Relaxed structures: R-3c Fe2O3(01-12) on P3121 AlPO4(10-10)

2 cells of Fe2O3(01-12) on 1 of AlPO4(10-10), with [2-1-10] along [1-210]; the film is strained by +0.8% and −2.0% in the plane and +1.4% along its normal. The learned potential PET-MAD placed the film on the substrate, for up to three pairs of terminations. DFT then relaxed up to 6 Å on each side of the interface, with the rest of the substrate held and the rest of the film rigid, and the same atoms of each slab alone.

The interface (15 Al, 48 Fe, 132 O and 15 P atoms), relaxed in r2SCAN+rVV10:
210
Lattice="4.8919 0 0 0 10.8831 0 0 0 60.48" pbc="T T F"
O 4.5 2.461 7.589
O 2.451 1.32 8.626
P 3.928 1.812 8.754
O 4.664 0.504 9.261
Al 1.43 0.247 9.429
O 3.707 8.447 9.964
O 3.943 2.711 10.058
O 1.906 10.123 10.69
P 2.846 8.904 11.049
O 1.879 7.85 11.635
Al 3.436 2.731 11.653
O 1.774 2.127 11.825
O 3.637 9.487 12.293
O 3.629 4.21 12.477
O 4.44 1.387 12.774
O 4.465 6.528 12.879
P 1.083 1.711 13.125
Al 1.153 7.257 13.056
P 3.583 5.421 13.427
Al 3.459 10.724 13.432
O 2.152 5.903 13.615
O 1.815 0.494 13.682
O 1.104 2.861 14.111
O 1.078 8.542 14.272
O 4.102 4.93 14.782
O 4.196 10.214 14.919
Al 0.189 3.628 15.4
P 0.192 9.069 15.4
O 4.196 7.925 15.881
O 4.102 2.325 16.018
O 1.083 9.581 16.525
O 1.154 4.297 16.675
O 2.153 1.303 17.143
O 1.988 6.586 17.156
P 3.573 1.814 17.352
Al 3.575 7.255 17.355
Al 1.129 0 17.682
P 1.127 5.442 17.684
O 4.434 0.669 17.88
O 4.599 5.953 17.894
O 3.6 2.959 18.362
O 3.529 8.558 18.512
O 1.656 4.93 19.019
O 1.75 10.214 19.155
Al 2.635 3.628 19.637
P 2.638 9.069 19.637
O 1.75 7.925 20.118
O 1.656 2.325 20.254
O 3.529 9.581 20.762
O 3.6 4.297 20.911
O 4.599 1.303 21.379
O 4.434 6.586 21.393
P 1.127 1.814 21.589
Al 1.129 7.255 21.591
Al 3.575 0 21.918
P 3.573 5.442 21.921
O 1.988 0.669 22.117
O 2.153 5.953 22.13
O 1.154 2.959 22.598
O 1.083 8.558 22.748
O 4.102 4.93 23.255
O 4.196 10.214 23.392
Al 0.189 3.628 23.873
P 0.192 9.069 23.873
O 4.196 7.925 24.355
O 4.102 2.325 24.491
O 1.069 9.6 25.011
O 1.2 4.318 25.084
O 1.865 6.729 25.295
O 2.173 1.33 25.711
Al 3.46 7.345 25.811
P 3.602 1.842 25.861
P 1.197 5.545 25.977
Al 1.157 10.874 26.238
O 4.545 5.857 26.288
O 4.47 0.712 26.39
O 3.669 3.039 26.812
O 1.981 5.21 27.226
O 3.246 8.357 27.154
Al 3.61 4.621 27.485
O 1.704 10.184 27.713
P 2.206 8.823 28.241
O 1.089 7.789 28.422
O 4.642 4.821 28.807
O 2.803 8.875 29.636
O 2.732 6.018 29.729
P 4.059 5.378 30.147
Al 1.709 7.375 30.23
O 0.115 6.487 30.662
O 3.87 4.2 31.045
O 1.978 7.669 31.967
O 2.175 2.106 32.42
O 1.231 10.303 32.369
O 1.315 4.836 32.526
Fe 2.878 3.86 32.686
Fe 0.662 1.163 32.818
Fe 0.583 6.55 32.783
Fe 2.752 9.351 32.755
O 4.353 8.136 33.368
O 3.849 10.86 33.404
O 4.483 2.674 33.469
O 3.892 5.453 33.506
Fe 3.019 1.51 34.248
Fe 0.486 4.177 34.244
Fe 0.374 9.64 34.207
Fe 3.055 6.934 34.337
O 2.146 8.875 34.583
O 1.277 0.735 34.664
O 2.204 3.462 34.678
O 1.292 6.292 34.661
O 3.72 1.629 36.043
O 4.664 4.369 36.04
O 4.616 9.787 36.007
O 3.737 7.089 36.072
Fe 0.525 0.854 36.404
Fe 2.961 3.574 36.4
Fe 0.549 6.279 36.401
Fe 2.917 9.027 36.385
O 1.444 2.353 37.198
O 2.035 5.083 37.188
O 1.453 7.808 37.184
O 2.015 10.519 37.177
Fe 2.952 1.147 37.973
Fe 0.521 3.869 37.975
Fe 2.952 6.589 37.973
Fe 0.521 9.31 37.975
O 4.635 0.288 38.33
O 3.732 3.008 38.331
O 4.635 5.729 38.33
O 3.732 8.45 38.331
O 2.187 1.286 39.741
O 1.286 4.006 39.742
O 2.187 6.728 39.741
O 1.286 9.447 39.742
Fe 0.506 0.427 40.098
Fe 2.968 3.147 40.098
Fe 0.506 5.869 40.098
Fe 2.968 8.589 40.098
O 4.476 1.949 40.89
O 3.891 4.671 40.889
O 4.476 7.39 40.89
O 3.891 10.113 40.889
Fe 2.967 0.753 41.682
Fe 0.506 3.473 41.681
Fe 2.967 6.194 41.682
Fe 0.506 8.915 41.681
O 2.189 2.614 42.038
O 1.286 5.334 42.039
O 2.189 8.056 42.038
O 1.286 10.776 42.039
O 4.633 3.612 43.449
O 4.633 9.054 43.449
O 3.732 0.89 43.45
O 3.732 6.332 43.45
Fe 0.522 0.032 43.806
Fe 2.952 2.753 43.805
Fe 0.522 5.473 43.806
Fe 2.952 8.195 43.805
O 1.445 1.556 44.597
O 2.03 4.275 44.598
O 1.445 6.997 44.597
O 2.03 9.716 44.598
Fe 2.952 0.358 45.389
Fe 0.521 3.079 45.39
Fe 2.952 5.799 45.389
Fe 0.521 8.52 45.39
O 3.732 2.219 45.747
O 4.635 4.94 45.746
O 3.732 7.66 45.747
O 4.635 10.381 45.746
O 2.187 0.497 47.157
O 1.286 3.216 47.158
O 2.187 5.938 47.157
O 1.286 8.658 47.158
Fe 2.968 2.358 47.514
Fe 0.506 5.079 47.513
Fe 2.968 7.799 47.514
Fe 0.506 10.521 47.513
O 4.476 1.159 48.306
O 3.891 3.882 48.305
O 4.476 6.601 48.306
O 3.891 9.323 48.305
Fe 0.508 2.689 49.039
Fe 2.965 5.41 49.04
Fe 0.508 8.13 49.039
Fe 2.965 10.851 49.04
O 2.205 1.886 49.41
O 1.27 4.606 49.411
O 2.205 7.328 49.41
O 1.27 10.048 49.411
O 3.727 0.1 50.768
O 4.639 2.821 50.768
O 3.727 5.542 50.768
O 4.639 8.262 50.768
Fe 2.919 2.053 51.198
Fe 0.555 4.774 51.198
Fe 2.919 7.495 51.198
Fe 0.555 10.216 51.198
O 1.472 0.847 52.014
O 2.004 3.566 52.016
O 1.472 6.288 52.014
O 2.004 9.008 52.016
Fe 0.366 2.406 52.577
Fe 3.108 5.127 52.577
Fe 0.366 7.848 52.577
Fe 3.108 10.569 52.577
O 3.704 1.478 52.994
O 4.662 4.2 52.992
O 3.704 6.92 52.994
O 4.662 9.641 52.992

The strained slab of R-3c Fe2O3(01-12) alone (48 Fe and 72 O atoms), relaxed in r2SCAN+rVV10:
120
Lattice="4.8919 0 0 0 10.8831 0 0 0 33.6" pbc="T T F"
O 2.196 2.156 6.453
O 1.294 4.877 6.453
O 2.196 7.598 6.453
O 1.295 10.319 6.453
Fe 0.705 1.177 6.881
Fe 2.785 3.897 6.881
Fe 0.705 6.618 6.881
Fe 2.785 9.339 6.881
O 4.482 2.713 7.483
O 3.9 5.433 7.483
O 4.482 8.154 7.483
O 3.9 10.875 7.483
Fe 3.066 1.512 8.299
Fe 0.423 4.233 8.299
Fe 3.066 6.954 8.299
Fe 0.423 9.675 8.299
O 1.308 0.803 8.73
O 2.181 3.524 8.73
O 1.308 6.244 8.73
O 2.181 8.965 8.73
O 3.735 1.683 10.088
O 4.646 4.403 10.089
O 3.735 7.124 10.088
O 4.646 9.845 10.089
Fe 0.541 0.901 10.463
Fe 2.948 3.621 10.463
Fe 0.541 6.342 10.463
Fe 2.948 9.063 10.463
O 1.455 2.41 11.245
O 2.033 5.131 11.245
O 1.455 7.852 11.245
O 2.033 10.572 11.245
Fe 2.959 1.204 12.015
Fe 0.529 3.925 12.017
Fe 2.959 6.646 12.015
Fe 0.529 9.367 12.017
O 4.642 0.344 12.372
O 3.739 3.065 12.373
O 4.642 5.786 12.372
O 3.739 8.506 12.373
O 2.195 1.343 13.783
O 1.293 4.062 13.784
O 2.195 6.784 13.783
O 1.293 9.504 13.784
Fe 0.514 0.484 14.14
Fe 2.975 3.204 14.14
Fe 0.514 5.925 14.14
Fe 2.975 8.646 14.14
O 4.483 2.005 14.933
O 3.898 4.728 14.931
O 4.483 7.447 14.933
O 3.898 10.169 14.931
Fe 2.975 0.809 15.725
Fe 0.513 3.53 15.723
Fe 2.975 6.251 15.725
Fe 0.513 8.972 15.723
O 2.196 2.67 16.08
O 1.293 5.391 16.081
O 2.196 8.112 16.08
O 1.293 10.832 16.081
O 3.739 0.947 17.492
O 4.641 3.669 17.491
O 3.739 6.388 17.492
O 4.641 9.11 17.491
Fe 0.529 0.088 17.848
Fe 2.96 2.81 17.848
Fe 0.529 5.53 17.848
Fe 2.96 8.251 17.848
O 1.452 1.612 18.639
O 2.037 4.331 18.64
O 1.452 7.054 18.639
O 2.037 9.773 18.64
Fe 2.959 0.414 19.431
Fe 0.529 3.135 19.432
Fe 2.959 5.856 19.431
Fe 0.529 8.577 19.432
O 3.739 2.275 19.789
O 4.642 4.996 19.788
O 3.739 7.717 19.789
O 4.642 10.438 19.788
O 2.195 0.553 21.199
O 1.293 3.273 21.2
O 2.195 5.995 21.199
O 1.293 8.714 21.2
Fe 2.975 2.414 21.556
Fe 0.514 5.136 21.555
Fe 2.975 7.856 21.556
Fe 0.514 10.577 21.555
O 4.483 1.216 22.348
O 3.898 3.938 22.347
O 4.483 6.657 22.348
O 3.898 9.38 22.347
Fe 2.973 0.025 23.082
Fe 0.515 2.745 23.081
Fe 2.973 5.466 23.082
Fe 0.515 8.187 23.081
O 2.212 1.943 23.452
O 1.277 4.663 23.453
O 2.212 7.384 23.452
O 1.277 10.104 23.453
O 3.735 0.157 24.81
O 4.647 2.877 24.81
O 3.735 5.598 24.81
O 4.647 8.319 24.81
Fe 2.926 2.11 25.24
Fe 0.562 4.831 25.24
Fe 2.926 7.551 25.24
Fe 0.562 10.272 25.24
O 1.479 0.903 26.056
O 2.011 3.623 26.058
O 1.479 6.345 26.056
O 2.011 9.064 26.058
Fe 0.373 2.462 26.619
Fe 3.115 5.183 26.619
Fe 0.373 7.904 26.619
Fe 3.115 10.625 26.619
O 3.711 1.535 27.036
O 4.67 4.256 27.034
O 3.711 6.976 27.036
O 4.67 9.698 27.034
